Relaxed structures from a DFT study of interstitial H near the interface of amorphous Al2O3 on amorphous InGaZnO4

They can include metastable forms and reference structures, such as a clean host or a free molecule. Learned potentials proposed many of the starting structures, and made any amorphous part.

A periodic cell (Al52Ga20HIn20O158Zn20, charge +1), relaxed in r2SCAN:
271
Lattice="11 0 0 0 11 0 0 0 25.6374" pbc="T T T"
O 7.578 9.482 0.228
O 0.289 9.915 0.231
Ga 8.3 3.759 0.313
In 2.574 3.952 0.495
O 5.695 7.177 0.635
Zn 6.973 0.263 0.704
Zn 3.566 0.548 0.7
Ga 5.691 5.298 1.078
O 8.96 5.339 1.088
In 3.578 7.513 1.08
O 1.396 7.719 1.135
In 9.418 9.092 1.053
O 5.854 3.239 1.177
In 10.947 6.144 1.18
O 3.837 5.385 1.323
O 9.09 2.672 1.608
Zn 10.992 2.897 1.64
O 3.345 9.813 1.597
O 0.409 0.972 1.739
O 3.088 2.214 1.65
Zn 1.467 9.646 1.843
O 0.928 4.477 2.186
O 5.821 0.295 2.357
O 8.781 10.618 2.444
O 9.637 7.549 2.539
Ga 5.789 2.128 2.576
O 6.387 5.566 2.864
Zn 8.437 5.821 2.946
Ga 10.356 0.31 3.078
O 4.288 7.701 3.091
Ga 2.833 2.035 3.444
Zn 8.849 2.889 3.507
O 0.387 9.734 3.492
In 4.262 9.884 3.494
O 1.036 6.721 3.716
O 7.155 2.104 3.823
O 4.585 2.693 3.894
Zn 4.967 4.707 3.963
Ga 1.325 4.878 3.982
Ga 10.721 7.99 3.98
In 7.359 10.931 4.122
O 2.898 0.369 4.163
O 9.348 4.566 4.252
Zn 2.859 7.128 4.271
In 6.023 7.33 4.288
O 1.62 3.013 4.369
O 10.097 1.474 4.477
O 6.012 9.396 4.472
O 3.191 5.198 4.579
O 7.918 6.909 5
Zn 1.586 10.203 5.032
O 2.94 8.843 5.128
Ga 5.707 2.439 5.498
O 6.153 4.251 5.521
O 8.751 10.061 5.458
Zn 0.12 2.956 5.666
O 10.641 8.139 5.784
O 6.578 0.908 5.941
O 0.837 4.914 5.913
In 8.264 5.001 5.951
O 5.048 6.841 6.122
In 2.781 4.069 6.404
In 9.752 0.547 6.457
O 4.133 2.352 6.594
In 8.642 8.247 6.585
Zn 0.263 6.54 6.738
O 0.807 10.759 6.728
In 3.861 8.303 6.93
O 9.721 2.623 7.024
Zn 2.725 0.943 7.093
O 1.488 2.531 7.184
Zn 5.639 5.394 7.341
O 4.125 10.411 7.31
O 9.375 6.314 7.39
O 1.726 7.686 7.609
In 6.325 10.831 7.662
O 7.408 4.421 7.772
O 7.026 8.831 7.807
Ga 0.792 9.295 7.88
O 8.419 0.412 8.119
O 3.998 4.526 8.061
In 8.063 2.544 8.476
Ga 4.395 2.711 8.549
O 6.056 1.868 8.642
O 10.1 9.053 8.629
In 0.229 3.047 8.799
Zn 8.485 5.521 9.011
O 4.177 8.329 9.041
O 3.301 1.177 9.129
O 5.941 6.116 9.24
Ga 3.847 10.227 9.215
O 1.928 9.775 9.338
O 10.907 1.147 9.613
O 9.399 3.805 9.616
Zn 2.247 7.615 9.568
In 6.29 8.15 9.649
O 5.656 10.394 9.839
O 1.712 3.89 9.978
In 9.331 10.896 9.953
Zn 1.617 0.521 10.122
Ga 9.979 7.891 10.13
O 8.312 7.059 10.235
Ga 4.681 5.27 10.265
O 4.55 3.401 10.38
O 0.494 6.936 10.386
Zn 6.075 1.284 10.557
O 8.031 1.47 10.575
O 3.201 6.394 10.732
Ga 2.882 2.988 11.17
O 9.759 9.364 11.3
In 9.167 2.839 11.636
In 1.249 5.336 11.563
O 2.174 1.391 11.719
O 3.376 9.327 11.797
Ga 4.237 7.482 11.942
O 5.444 5.906 11.969
Zn 7.522 6.245 11.954
O 5.893 8.476 11.952
O 10.949 3.678 12.119
O 5.188 1.22 12.252
Zn 5.012 10.312 12.323
O 8.126 4.498 12.405
O 2.84 4.221 12.516
O 10.097 1.144 12.797
Ga 0.922 1.279 13.044
Ga 9.783 8.898 13.083
O 8.289 7.721 13.212
Ga 2.263 9.055 13.256
Zn 4.359 4.904 13.388
O 0.531 8.218 13.422
O 3.276 7.308 13.481
O 0.586 5.554 13.65
Ga 5.883 2.046 13.7
O 7.728 2.171 13.839
Ga 6.683 8.431 13.757
O 1.45 10.692 13.848
Al 10.981 3.95 13.86
O 5.852 3.85 14.043
Al 7.754 4.035 14.065
O 6.235 10.186 14.056
O 1.019 2.604 14.315
O 9.483 9.916 14.566
Al 0.627 6.924 14.657
In 9.273 1.047 14.774
O 9.481 3.796 14.829
O 7.485 5.553 15.043
O 3.072 9.196 15.062
O 5.728 7.595 15.21
Al 3.654 7.483 15.3
H 3.129 1.189 15.424
O 5.224 1.43 15.395
O 4.141 5.672 15.359
O 10.197 7.222 15.63
Al 1.851 10.325 15.568
O 1.98 6.742 15.727
Al 6.172 10.923 15.657
Al 5.848 5.664 15.818
O 3.086 3.365 15.882
O 2.35 0.987 15.966
Al 9.794 8.962 16.032
Al 1.368 2.547 16.086
Al 2.502 5.043 16.11
Al 8.626 6.478 16.087
O 7.813 0.288 16.22
O 10.579 1.837 16.404
O 0.716 4.254 16.383
O 8.168 8.248 16.352
O 0.417 9.697 16.399
Al 4.625 2.779 16.496
Al 9.855 3.549 16.666
O 5.774 4.086 16.815
O 5.51 9.757 16.785
Al 6.489 8.217 16.93
O 8.11 2.766 17.224
O 8.945 5.106 17.197
O 6.677 6.387 17.347
O 3.949 7.701 17.276
Al 7.324 4.278 17.638
O 2.71 10.273 17.637
Al 7.913 1.116 17.782
Al 4.158 9.351 17.836
O 2.616 5.212 17.875
O 4.275 1.889 17.977
O 1.562 2.446 18.022
Al 0.962 9.587 18.111
Al 2.767 6.883 18.344
Al 2.656 1.034 18.355
O 10.336 3.466 18.517
Al 1.142 4.311 18.487
O 1.405 7.959 18.544
O 10.204 9.085 18.602
O 6.493 0.522 18.652
Al 10.894 1.766 18.726
O 6.743 8.492 18.707
O 9.345 0.78 18.758
O 0.123 5.745 18.84
O 0.888 0.186 18.895
Al 7.215 6.78 19.138
Al 9.478 5.03 19.22
O 7.491 4.713 19.335
O 8.951 6.819 19.315
Al 10.706 7.421 19.269
Al 5.151 1.48 19.523
O 4.538 9.35 19.616
Al 9.48 10.28 19.695
Al 6.382 9.945 19.801
O 3.361 0.865 19.998
O 3.475 6.752 19.958
O 1.87 4.23 20.272
O 5.96 6.368 20.329
O 0.463 1.898 20.491
O 6.014 2.78 20.464
O 7.99 10.16 20.524
Al 4.861 7.741 20.746
Al 0.966 0.178 20.795
Al 6.165 4.607 20.786
O 5.596 0.322 20.903
O 9.791 4.7 20.946
O 2.047 9.737 20.859
Al 2.95 5.445 21.014
O 0.116 7.457 20.993
Al 3.761 10.389 21.027
O 10.427 10.376 21.132
O 6.21 8.758 21.446
Al 1.318 3.031 21.462
O 4.378 4.547 21.603
Al 6.617 1.641 21.845
Al 0.073 5.776 21.823
Al 1.659 8.158 21.779
O 3.641 8.316 21.997
O 1.859 6.278 22.133
Al 7.585 9.606 22.156
O 8.278 2.335 22.259
O 7.194 4.853 22.296
Al 8.876 4.196 22.394
O 2.692 2.46 22.496
O 1.012 0.435 22.588
O 0.476 4.005 22.639
O 3.877 10.941 22.8
Al 4.148 3.369 22.914
Al 10.598 10.225 22.92
O 6.993 0.095 23.028
O 9.053 9.069 23.015
O 5.616 2.397 23.132
O 9.794 5.939 23.091
Al 2.481 0.873 23.336
O 0.755 8.824 23.28
O 5.026 6.445 23.535
Al 4.156 7.92 23.629
Al 6.575 5.76 23.701
Al 9.281 7.452 23.78
Al 5.361 10.838 23.779
Al 8.723 1.734 23.887
O 9.999 0.531 24.211
O 9.329 3.55 24.199
O 7.579 7.158 24.198
Al 0.112 3.952 24.332
O 5.375 9.123 24.253
O 4.061 3.484 24.681
O 2.837 8.042 24.759
O 2.165 0.556 24.995
Al 5.722 2.66 25.025
Al 1.052 8.383 25.02
O 6.686 4.604 25.084
O 7.514 1.967 25.187
O 0.999 5.168 25.221
O 10.267 7.66 25.244
Al 6.569 8.223 25.21
O 5.214 0.825 25.256
O 0.594 2.59 25.343
Al 0.454 0.753 25.512

A periodic cell (Al52Ga20HIn20O158Zn20, net moment 1 μB), relaxed in r2SCAN:
271
Lattice="11 0 0 0 11 0 0 0 25.6374" pbc="T T T"
O 7.581 9.489 0.2
O 0.286 9.918 0.216
Ga 8.294 3.764 0.318
In 2.567 3.951 0.504
O 5.697 7.184 0.636
Zn 6.979 0.265 0.704
Zn 3.564 0.547 0.696
In 9.415 9.091 1.049
Ga 5.688 5.3 1.078
O 8.962 5.344 1.084
In 3.571 7.518 1.084
O 1.387 7.724 1.125
O 5.847 3.23 1.166
In 10.949 6.145 1.188
O 3.834 5.391 1.305
O 3.082 2.208 1.647
O 9.085 2.671 1.599
Zn 10.989 2.89 1.649
O 3.342 9.81 1.586
O 0.403 0.965 1.731
Zn 1.463 9.649 1.839
O 0.939 4.469 2.177
O 5.817 0.299 2.337
O 8.78 10.621 2.426
O 9.643 7.55 2.53
Ga 5.792 2.13 2.577
O 6.387 5.552 2.856
Zn 8.439 5.825 2.955
Ga 10.356 0.302 3.081
O 4.281 7.695 3.09
Ga 2.834 2.032 3.447
Zn 8.859 2.884 3.51
O 0.392 9.732 3.49
In 4.26 9.877 3.493
O 1.042 6.715 3.698
O 7.159 2.105 3.817
O 4.587 2.692 3.894
Zn 4.977 4.706 3.978
Ga 1.326 4.872 3.982
Ga 10.729 7.984 3.978
In 7.364 10.93 4.118
O 2.899 0.363 4.154
O 9.37 4.565 4.239
Zn 2.861 7.123 4.287
In 6.024 7.324 4.293
O 1.611 3.006 4.362
O 6.022 9.388 4.444
O 10.098 1.476 4.47
O 3.195 5.191 4.58
O 7.928 6.893 4.985
Zn 1.591 10.197 5.04
O 2.95 8.84 5.139
O 8.763 10.063 5.446
Ga 5.706 2.438 5.507
O 6.163 4.246 5.532
Zn 0.134 2.96 5.681
O 10.658 8.14 5.78
O 6.551 0.889 5.923
O 0.85 4.921 5.913
In 8.294 4.988 5.954
O 5.042 6.83 6.124
In 2.796 4.096 6.427
In 9.76 0.549 6.459
O 4.135 2.37 6.61
In 8.648 8.246 6.572
O 0.827 10.77 6.74
Zn 0.275 6.544 6.75
O 9.731 2.633 7.028
In 3.865 8.294 6.954
Zn 2.729 0.943 7.107
O 1.508 2.555 7.205
Zn 5.667 5.392 7.338
O 4.129 10.403 7.336
O 9.39 6.317 7.386
O 1.734 7.68 7.629
In 6.328 10.834 7.664
O 7.432 4.422 7.784
O 7.02 8.832 7.786
Ga 0.803 9.298 7.889
O 8.42 0.421 8.121
O 4.014 4.537 8.108
In 8.09 2.554 8.5
O 6.068 1.872 8.641
Ga 4.402 2.703 8.569
O 10.111 9.052 8.639
In 0.254 3.063 8.816
Zn 8.522 5.525 9.009
O 3.305 1.181 9.14
O 4.173 8.316 9.08
O 5.95 6.126 9.227
Ga 3.848 10.219 9.241
O 1.929 9.773 9.357
O 9.44 3.827 9.644
Zn 2.229 7.605 9.597
In 6.313 8.154 9.641
O 10.903 1.173 9.65
O 5.656 10.395 9.869
In 9.332 10.897 9.958
Zn 1.614 0.528 10.118
O 1.725 3.866 10.06
Ga 9.996 7.888 10.138
Ga 4.662 5.275 10.205
O 8.322 7.061 10.232
O 4.566 3.403 10.405
O 0.495 6.91 10.42
Zn 6.11 1.291 10.549
O 8.059 1.504 10.589
O 3.182 6.362 10.766
Ga 2.925 2.96 11.219
O 9.759 9.357 11.311
In 1.267 5.306 11.616
O 2.192 1.363 11.729
In 9.221 2.858 11.663
O 3.386 9.34 11.803
O 5.449 5.922 11.936
Zn 7.531 6.242 11.92
Ga 4.225 7.496 11.937
O 5.901 8.466 11.973
O 5.21 1.209 12.239
O 10.955 3.708 12.268
Zn 5.056 10.302 12.274
O 8.106 4.498 12.396
O 2.881 4.123 12.641
O 10.123 1.104 12.796
Ga 0.942 1.256 13.052
Ga 9.793 8.886 13.086
O 8.31 7.688 13.231
Zn 4.449 4.928 13.318
Ga 2.307 9.126 13.302
O 0.564 8.265 13.403
O 3.283 7.347 13.496
Ga 5.945 2.007 13.67
O 0.724 5.572 13.703
O 7.78 2.176 13.819
Ga 6.698 8.409 13.75
O 1.524 10.742 13.927
O 5.858 3.808 14.045
Al 0.063 3.99 14.034
Al 7.755 4.043 14.055
O 6.303 10.171 14.055
O 1.062 2.541 14.348
Al 0.681 6.996 14.636
O 9.484 9.883 14.584
In 9.266 0.989 14.745
H 2.997 3.161 14.73
O 9.46 3.865 14.852
O 7.448 5.551 15.046
O 3.139 9.24 15.093
O 5.735 7.582 15.223
O 4.101 5.679 15.334
Al 3.671 7.515 15.307
O 5.334 1.406 15.373
O 10.227 7.214 15.589
O 3.158 3.362 15.676
Al 1.96 10.423 15.659
Al 6.21 10.883 15.657
Al 5.807 5.686 15.82
O 1.982 6.824 15.773
Al 8.666 6.46 16.004
Al 1.207 2.432 16.14
O 0.738 4.235 16.149
Al 2.424 5.096 16.053
Al 9.836 8.946 16.056
O 7.839 0.279 16.239
O 2.218 1.013 16.305
O 10.458 1.865 16.408
Al 4.706 2.708 16.418
O 8.197 8.199 16.362
O 0.466 9.661 16.379
Al 9.73 3.548 16.675
O 5.727 4.101 16.79
O 5.541 9.727 16.79
Al 6.519 8.188 16.938
O 8.029 2.812 17.236
O 8.917 5.143 17.195
O 3.978 7.657 17.287
O 6.624 6.36 17.387
Al 7.26 4.358 17.635
O 2.73 10.166 17.675
Al 7.892 1.145 17.779
O 2.573 5.174 17.82
Al 4.193 9.304 17.841
O 4.267 1.96 17.922
O 1.506 2.559 18.058
Al 0.983 9.577 18.093
Al 2.62 1.042 18.151
Al 2.749 6.86 18.314
O 10.287 3.489 18.491
O 1.386 7.935 18.547
O 6.464 0.538 18.629
Al 1.153 4.309 18.588
O 10.194 9.089 18.572
Al 10.869 1.794 18.749
O 6.76 8.495 18.711
O 0.87 0.208 18.844
O 9.318 0.814 18.77
O 0.116 5.738 18.84
Al 9.457 5.041 19.221
Al 7.211 6.786 19.162
O 7.478 4.735 19.346
O 8.95 6.826 19.342
Al 10.704 7.426 19.268
Al 5.109 1.513 19.475
O 4.549 9.338 19.621
Al 9.474 10.29 19.668
Al 6.375 9.959 19.793
O 3.336 0.881 19.876
O 3.461 6.729 19.931
O 1.87 4.243 20.31
O 5.947 6.381 20.347
O 5.989 2.796 20.445
O 0.446 1.913 20.488
O 7.984 10.183 20.512
Al 0.98 0.186 20.745
Al 4.843 7.754 20.743
Al 6.149 4.617 20.794
O 2.068 9.748 20.835
O 5.559 0.346 20.868
O 9.793 4.694 20.942
Al 2.95 5.467 21.043
O 0.123 7.46 20.989
Al 3.762 10.462 20.953
O 10.441 10.372 21.094
O 6.202 8.774 21.44
Al 1.312 3.021 21.482
O 4.372 4.559 21.616
Al 6.596 1.651 21.825
Al 0.067 5.78 21.828
Al 1.669 8.167 21.775
O 3.617 8.251 22
Al 7.582 9.614 22.142
O 8.265 2.339 22.245
O 1.841 6.277 22.151
O 7.189 4.857 22.294
Al 8.87 4.2 22.39
O 1.017 0.449 22.546
O 2.699 2.454 22.487
O 0.467 4.001 22.646
O 3.872 10.933 22.758
Al 4.143 3.376 22.921
Al 10.605 10.238 22.889
O 6.969 0.098 22.997
O 9.056 9.077 22.987
O 5.612 2.409 23.12
O 9.777 5.947 23.077
Al 2.481 0.86 23.319
O 0.763 8.844 23.266
O 5.02 6.425 23.56
Al 4.146 7.897 23.632
Al 6.577 5.759 23.708
Al 9.274 7.463 23.769
Al 5.346 10.824 23.758
Al 8.718 1.741 23.874
O 10.002 0.538 24.178
O 9.32 3.552 24.188
O 7.572 7.168 24.184
O 5.362 9.113 24.238
Al 0.104 3.947 24.34
O 4.054 3.478 24.683
O 2.828 8.039 24.756
O 2.162 0.551 24.977
Al 5.715 2.647 25.022
Al 1.045 8.388 25.012
O 6.692 4.605 25.085
O 5.2 0.817 25.228
O 7.508 1.959 25.172
O 0.99 5.166 25.218
O 10.266 7.666 25.225
Al 6.562 8.228 25.204
O 0.584 2.583 25.34
Al 0.452 0.75 25.507

A periodic cell (Al52Ga20HIn20O158Zn20, net moment 1 μB), relaxed in r2SCAN:
271
Lattice="11 0 0 0 11 0 0 0 25.6374" pbc="T T T"
O 7.587 9.492 0.202
O 0.291 9.923 0.229
Ga 8.3 3.77 0.316
In 2.573 3.952 0.497
O 5.7 7.185 0.63
Zn 6.983 0.266 0.706
Zn 3.566 0.541 0.689
Ga 5.692 5.301 1.077
O 8.966 5.349 1.084
In 3.577 7.519 1.081
O 1.394 7.726 1.126
In 9.42 9.095 1.05
O 5.852 3.235 1.165
In 10.953 6.151 1.181
O 3.839 5.392 1.303
O 3.086 2.206 1.637
O 9.088 2.676 1.598
Zn 10.99 2.897 1.648
O 3.342 9.809 1.586
O 0.406 0.973 1.737
Zn 1.464 9.644 1.851
O 0.939 4.476 2.169
O 5.811 0.293 2.335
O 8.777 10.627 2.426
O 9.635 7.555 2.531
Ga 5.783 2.125 2.568
O 6.386 5.556 2.857
Zn 8.438 5.828 2.954
Ga 10.353 0.309 3.079
O 4.282 7.697 3.089
Ga 2.826 2.029 3.435
Zn 8.842 2.887 3.504
O 0.38 9.733 3.492
In 4.258 9.879 3.492
O 1.028 6.721 3.693
O 7.15 2.098 3.808
O 4.578 2.692 3.881
Zn 4.97 4.705 3.973
Ga 1.318 4.877 3.972
Ga 10.713 7.987 3.985
O 2.886 0.36 4.145
In 7.361 10.926 4.117
O 9.354 4.563 4.244
O 1.606 3.009 4.348
Zn 2.85 7.126 4.271
In 6.02 7.323 4.299
O 10.084 1.475 4.473
O 6.015 9.389 4.452
O 3.185 5.196 4.565
O 7.924 6.898 4.991
Zn 1.581 10.196 5.038
O 2.938 8.838 5.131
Ga 5.692 2.429 5.495
O 6.152 4.236 5.525
O 8.748 10.056 5.457
Zn 0.101 2.96 5.651
O 10.647 8.135 5.789
O 6.552 0.89 5.917
O 0.828 4.913 5.894
In 8.266 4.987 5.954
O 5.049 6.827 6.134
In 2.769 4.069 6.392
In 9.744 0.547 6.466
O 4.109 2.34 6.574
In 8.639 8.242 6.589
O 0.806 10.755 6.737
Zn 0.259 6.529 6.75
In 3.847 8.282 6.943
O 9.699 2.637 7.02
Zn 2.702 0.93 7.079
O 1.47 2.532 7.167
O 4.127 10.396 7.32
Zn 5.632 5.384 7.362
O 9.374 6.308 7.391
O 1.72 7.666 7.624
In 6.31 10.826 7.65
O 7.401 4.43 7.787
O 7.012 8.833 7.817
Ga 0.775 9.275 7.879
O 8.394 0.422 8.125
O 3.978 4.512 8.057
In 8.055 2.555 8.489
Ga 4.365 2.702 8.532
O 6.034 1.863 8.609
O 10.084 9.042 8.641
In 0.218 3.056 8.776
Zn 8.497 5.525 9.015
O 3.268 1.181 9.106
O 4.166 8.318 9.057
Ga 3.819 10.219 9.217
O 5.923 6.091 9.274
O 1.91 9.77 9.337
O 10.854 1.179 9.647
O 9.409 3.823 9.633
Zn 2.234 7.601 9.591
In 6.285 8.127 9.65
O 5.597 10.403 9.918
O 1.68 3.876 10.004
In 9.287 10.898 9.969
Zn 1.573 0.526 10.08
Ga 9.971 7.891 10.153
Ga 4.675 5.248 10.308
O 8.306 7.04 10.265
O 4.538 3.376 10.384
O 0.484 6.927 10.41
Zn 6.054 1.327 10.521
O 8.006 1.512 10.593
O 3.188 6.369 10.758
Ga 2.863 2.969 11.171
O 9.74 9.364 11.321
In 9.222 2.853 11.632
In 1.22 5.312 11.587
O 2.155 1.363 11.69
O 3.357 9.298 11.789
O 5.422 5.877 12.021
Zn 7.524 6.209 11.969
Ga 4.206 7.459 11.966
O 5.883 8.435 11.969
Zn 5.037 10.274 12.144
O 5.132 1.192 12.213
O 10.955 3.681 12.246
O 8.06 4.435 12.424
O 2.832 4.186 12.534
O 10.081 1.104 12.794
Ga 0.915 1.255 13.022
Ga 9.781 8.921 13.108
O 8.3 7.71 13.245
Ga 2.291 9.111 13.295
Zn 4.335 4.877 13.425
O 0.545 8.274 13.424
O 3.257 7.338 13.517
Ga 5.894 2.029 13.576
O 0.62 5.584 13.662
Ga 6.681 8.425 13.742
O 7.682 2.114 13.921
O 1.521 10.741 13.902
Al 0.061 3.967 14.023
O 6.266 10.19 14.04
O 5.806 3.769 14.089
Al 7.736 3.988 14.096
O 1.009 2.502 14.336
Al 0.661 6.977 14.635
O 9.491 9.928 14.611
In 9.322 1.062 14.793
O 9.449 3.743 14.836
O 7.469 5.535 15.046
O 3.137 9.245 15.094
O 5.756 7.603 15.232
H 4.143 1.015 15.338
Al 3.653 7.512 15.321
O 5.082 1.342 15.383
O 4.135 5.697 15.355
O 10.223 7.228 15.608
Al 1.94 10.421 15.632
Al 6.236 10.851 15.648
O 3.076 3.422 15.829
Al 5.839 5.724 15.83
O 1.978 6.795 15.754
Al 8.656 6.485 16.031
Al 1.428 2.505 16.077
O 0.675 4.252 16.116
Al 2.432 5.07 16.077
Al 9.852 8.962 16.064
O 7.8 0.348 16.229
O 2.381 0.997 16.236
O 8.207 8.243 16.364
O 0.482 9.675 16.385
O 10.576 1.848 16.487
Al 4.576 2.902 16.513
Al 9.863 3.572 16.662
O 5.778 4.134 16.806
O 5.543 9.74 16.796
Al 6.538 8.211 16.947
O 8.093 2.809 17.246
O 8.964 5.143 17.179
O 3.978 7.66 17.296
O 6.684 6.392 17.371
Al 7.331 4.341 17.627
O 2.751 10.172 17.696
Al 7.899 1.159 17.799
O 2.55 5.202 17.851
Al 4.204 9.301 17.862
O 4.32 1.971 17.952
O 1.574 2.556 18.036
Al 1.005 9.58 18.098
Al 2.662 1.043 18.161
Al 2.757 6.867 18.343
O 10.347 3.506 18.497
Al 10.9 1.778 18.631
Al 1.174 4.296 18.63
O 1.4 7.944 18.562
O 10.211 9.093 18.57
O 6.484 0.529 18.651
O 6.77 8.503 18.719
O 0.895 0.211 18.821
O 9.335 0.802 18.752
O 0.144 5.745 18.882
Al 9.488 5.044 19.226
Al 7.233 6.79 19.161
O 7.506 4.743 19.336
O 8.97 6.832 19.333
Al 10.72 7.434 19.279
Al 5.138 1.509 19.499
O 4.567 9.336 19.637
Al 9.487 10.294 19.666
Al 6.392 9.961 19.811
O 3.367 0.875 19.885
O 3.481 6.733 19.952
O 1.895 4.237 20.334
O 5.969 6.382 20.342
O 0.467 1.922 20.435
O 6.021 2.796 20.456
O 8.003 10.182 20.523
Al 0.984 0.207 20.724
Al 6.173 4.618 20.793
Al 4.864 7.752 20.758
O 2.07 9.761 20.836
O 5.582 0.345 20.89
O 9.8 4.703 20.949
O 0.128 7.475 21.004
Al 3.767 10.453 20.966
Al 2.966 5.466 21.06
O 10.456 10.379 21.088
Al 1.309 3.002 21.479
O 6.224 8.77 21.454
O 4.396 4.56 21.619
Al 6.62 1.652 21.836
Al 0.079 5.785 21.828
Al 1.676 8.181 21.779
O 3.629 8.277 22.002
O 1.852 6.285 22.156
Al 7.601 9.617 22.153
O 8.284 2.341 22.254
O 7.206 4.86 22.297
Al 8.887 4.201 22.398
O 1.018 0.482 22.531
O 2.71 2.459 22.488
O 0.467 3.99 22.644
O 3.878 10.938 22.765
Al 4.157 3.372 22.918
Al 10.621 10.252 22.882
O 6.991 0.1 23.012
O 9.076 9.082 22.992
O 5.624 2.404 23.125
O 9.794 5.948 23.086
Al 2.484 0.866 23.315
O 0.782 8.869 23.272
O 5.035 6.444 23.541
Al 4.155 7.912 23.633
Al 6.586 5.766 23.704
Al 9.287 7.467 23.77
Al 5.357 10.834 23.759
Al 8.729 1.742 23.883
O 10.016 0.542 24.184
O 9.329 3.555 24.199
O 7.584 7.174 24.184
O 5.37 9.123 24.244
Al 0.113 3.949 24.34
O 4.065 3.483 24.679
O 2.836 8.043 24.757
O 2.163 0.547 24.971
Al 5.722 2.651 25.023
Al 1.054 8.4 25.015
O 6.697 4.612 25.084
O 5.206 0.822 25.232
O 7.515 1.962 25.177
O 0.999 5.17 25.214
O 10.277 7.672 25.226
Al 6.57 8.232 25.203
O 0.596 2.587 25.343
Al 0.459 0.754 25.512
